Relaxed structures from a DFT study of In(NMe2)3 adsorbed on amorphous InGaZnO4 with 6.9 OH per nm²

They can include metastable forms and reference structures, such as a clean host or a free molecule. Learned potentials proposed many of the starting structures, and made any amorphous part.

A slab (C6Ga12H32In13N3O55Zn12), relaxed in r2SCAN+rVV10 with the first 49 atoms held:
133
Lattice="10.829 0 0 0.3179 10.7511 0 0 0 36" pbc="T T F"
H 6.159 1.301 5.038
H 9.985 6.903 5
O 6.706 1.677 5.732
H 1.831 8.44 5.737
O 10.09 6.826 5.95
O 8.868 9.608 6.05
H 6.772 5.285 6.134
O 2.513 8.651 6.381
H 3.297 10.146 6.561
Zn 3.717 7.121 6.902
Zn 6.086 3.032 7.03
O 6.423 4.947 6.963
O 2.601 5.678 7.016
In 7.698 0.346 7.124
Zn 0.766 6.134 7.088
Ga 9.493 8.29 7.071
O 3.888 10.652 7.162
O 5.386 7.717 7.442
O 4.489 2.702 8.114
O 0.259 7.92 8.051
O 1.716 3.176 8.243
Zn 1.709 9.127 8.236
Ga 4.83 9.322 8.173
O 7.258 2.042 8.269
In 2.622 1.39 8.402
H 9.552 5.044 8.396
O 10.501 5.272 8.447
O 8.415 7.617 8.45
O 6.345 10.305 8.376
In 3.377 4.463 8.578
In 6.727 6.307 8.645
O 9.246 10.389 8.787
O 0.994 0.127 8.881
O 3.435 8.629 9.243
In 5.629 1.426 9.6
O 8.09 4.944 9.619
O 4.987 5.459 9.582
Ga 10.218 0.599 9.681
O 9.913 2.411 9.734
Zn 8.079 2.971 9.749
In 10.23 7.105 9.838
In 7.68 9.351 9.783
In 0.573 3.853 9.89
O 3.678 0.929 10.12
O 2.184 5.177 10.183
Zn 4.381 7.154 10.381
O 6.287 7.765 10.385
O 6.467 2.804 10.964
Zn 2.419 8.977 10.968
O 0.574 8.49 10.88
O 6.626 0.1 10.964
O 1.536 2.363 11.111
O 10.361 5.502 11.211
Zn 5.66 4.566 11.286
O 9.986 0.344 11.527
Ga 8.663 4.886 11.501
O 8.786 8.311 11.466
Ga 2.907 1.181 11.857
O 3.333 7.319 11.915
Ga 7.126 7.541 12.039
Ga 10.308 9.341 12.087
O 7.178 5.717 12.24
In 2.321 5.427 12.274
O 3.092 10.086 12.314
O 8.864 3.254 12.384
In 10.763 2.212 12.465
In 6.655 1.355 12.562
O 4.252 4.587 12.639
O 4.503 1.599 12.819
Zn 4.173 8.611 13.14
O 6.095 8.482 13.197
O 1.67 1.327 13.425
O 1.01 4.073 13.528
Ga 4.677 3.183 13.72
O 1.355 6.61 13.796
O 10.887 9.598 13.823
O 7.566 0.1 13.976
O 6.558 3.041 13.966
H 6.639 5.62 14.127
Zn 1.986 10.29 14.164
Ga 8.435 3.276 14.336
H 1.904 7.277 14.256
O 9.92 2.09 14.509
O 9.193 4.951 14.646
Ga 7.02 9.324 14.562
Zn 9.363 0.279 14.68
Ga 0.26 5.372 14.747
O 3 8.688 14.741
O 8.408 8.194 14.925
In 1.549 2.545 15.081
O 6.654 5.93 15.052
O 3.651 3.051 15.252
Zn 10.409 8.486 15.34
H 3.541 8.851 15.526
Ga 8.532 6.472 15.57
H 5.366 10.512 15.745
O 5.745 9.633 15.84
O 10.43 6.72 15.948
O 1.562 0.662 16.023
H 6.08 1.748 16.026
H 3.904 3.721 15.99
H 4.236 6.44 16.016
O 1.057 4.298 16.171
H 7.521 0.822 16.432
N 7.788 2.931 16.41
O 10.189 10.169 16.407
H 0.758 0.388 16.492
C 6.964 1.734 16.662
In 6.501 4.622 16.669
H 2.775 5.883 16.843
C 3.861 5.995 16.941
H 9.627 3.697 17.047
H 6.221 7.585 16.986
H 9.494 1.943 17.141
H 0.717 4.431 17.058
N 4.468 4.676 17.148
H 9.501 10.068 17.07
C 8.953 2.882 17.298
N 7.81 6.242 17.438
H 6.655 1.673 17.715
H 4.06 6.692 17.767
C 6.953 7.397 17.769
H 7.557 8.306 17.873
H 9.511 5.298 18.268
H 8.679 2.946 18.36
H 2.922 3.974 18.379
C 4.016 4.066 18.391
H 4.428 3.059 18.495
C 8.807 6.092 18.499
H 9.385 7.016 18.606
H 6.428 7.234 18.718
H 4.284 4.649 19.285
H 8.327 5.874 19.461

A slab (C6Ga12H32In13N3O55Zn12), relaxed in r2SCAN+rVV10 with the first 49 atoms held:
133
Lattice="10.829 0 0 0.3179 10.7511 0 0 0 36" pbc="T T F"
H 6.159 1.301 5.038
H 9.985 6.903 5
O 6.706 1.677 5.732
H 1.831 8.44 5.737
O 10.09 6.826 5.95
O 8.868 9.608 6.05
H 6.772 5.285 6.134
O 2.513 8.651 6.381
H 3.297 10.146 6.561
Zn 3.717 7.121 6.902
Zn 6.086 3.032 7.03
O 6.423 4.947 6.963
O 2.601 5.678 7.016
In 7.698 0.346 7.124
Zn 0.766 6.134 7.088
Ga 9.493 8.29 7.071
O 3.888 10.652 7.162
O 5.386 7.717 7.442
O 4.489 2.702 8.114
O 0.259 7.92 8.051
O 1.716 3.176 8.243
Zn 1.709 9.127 8.236
Ga 4.83 9.322 8.173
O 7.258 2.042 8.269
In 2.622 1.39 8.402
H 9.552 5.044 8.396
O 10.501 5.272 8.447
O 8.415 7.617 8.45
O 6.345 10.305 8.376
In 3.377 4.463 8.578
In 6.727 6.307 8.645
O 9.246 10.389 8.787
O 0.994 0.127 8.881
O 3.435 8.629 9.243
In 5.629 1.426 9.6
O 8.09 4.944 9.619
O 4.987 5.459 9.582
Ga 10.218 0.599 9.681
O 9.913 2.411 9.734
Zn 8.079 2.971 9.749
In 10.23 7.105 9.838
In 7.68 9.351 9.783
In 0.573 3.853 9.89
O 3.678 0.929 10.12
O 2.184 5.177 10.183
Zn 4.381 7.154 10.381
O 6.287 7.765 10.385
O 6.467 2.804 10.964
Zn 2.419 8.977 10.968
O 0.556 8.522 10.865
O 6.569 0.064 10.974
O 1.552 2.366 11.132
O 10.403 5.544 11.204
Zn 5.661 4.556 11.276
Ga 8.687 4.979 11.43
O 9.966 0.352 11.523
O 8.758 8.32 11.469
Ga 2.906 1.192 11.884
O 3.292 7.305 11.898
Ga 7.102 7.549 12.05
Ga 10.28 9.348 12.082
O 8.933 3.322 12.212
O 7.203 5.726 12.229
In 2.292 5.408 12.285
O 3.071 10.101 12.318
In 10.773 2.177 12.469
In 6.525 1.224 12.615
O 4.296 4.641 12.683
O 4.453 1.696 12.899
O 5.996 8.383 13.229
Zn 4.079 8.593 13.163
O 1.631 1.299 13.473
O 0.932 4.034 13.524
Ga 4.802 3.287 13.805
O 1.27 6.551 13.793
O 10.751 9.555 13.839
O 6.65 2.858 14.024
Ga 8.437 3.343 14.011
O 7.746 10.684 14.028
H 5.749 5.859 14.141
Zn 1.849 10.254 14.217
H 1.783 7.237 14.266
O 9.717 2.061 14.443
Ga 6.916 9.17 14.638
O 9.072 4.953 14.658
O 2.9 8.664 14.736
Zn 9.185 0.271 14.779
Ga 0.206 5.31 14.812
O 8.2 7.85 14.881
O 6.046 5.584 15.018
In 1.539 2.529 15.117
O 3.659 3.206 15.294
Ga 7.771 6.121 15.32
Zn 10.141 8.351 15.251
H 3.435 8.801 15.529
H 3.677 4.037 15.785
O 1.437 0.622 16.028
O 10.656 6.725 16.04
O 5.7 9.386 15.971
O 0.881 4.159 16.188
H 5.599 10.313 16.203
O 9.983 10.001 16.353
H 0.633 0.375 16.51
H 6.662 4.074 17.047
H 8.418 3.804 17.122
H 0.612 4.341 17.184
H 9.519 9.767 17.175
N 7.834 5.832 17.286
C 7.593 4.395 17.529
H 5.784 6.345 17.466
H 6.902 7.689 17.706
In 9.841 6.479 17.915
C 6.748 6.627 17.9
H 0.941 8.752 18.069
H 1.936 6.149 18.288
H 7.511 4.191 18.602
N 0.274 4.894 18.591
N 9.815 8.393 18.778
C 1.568 5.425 19.019
H 6.709 6.458 18.982
C 0.336 8.918 18.963
H 2.305 4.612 19.085
H 0.299 10.005 19.129
H 9.698 3.445 19.188
C 10.63 3.892 19.535
H 0.54 3.085 19.628
H 0.862 8.479 19.828
H 8.01 8.248 19.854
H 1.529 5.913 20.003
C 9.03 8.613 19.981
H 8.969 9.689 20.197
H 10.464 4.295 20.545
H 9.455 8.136 20.882
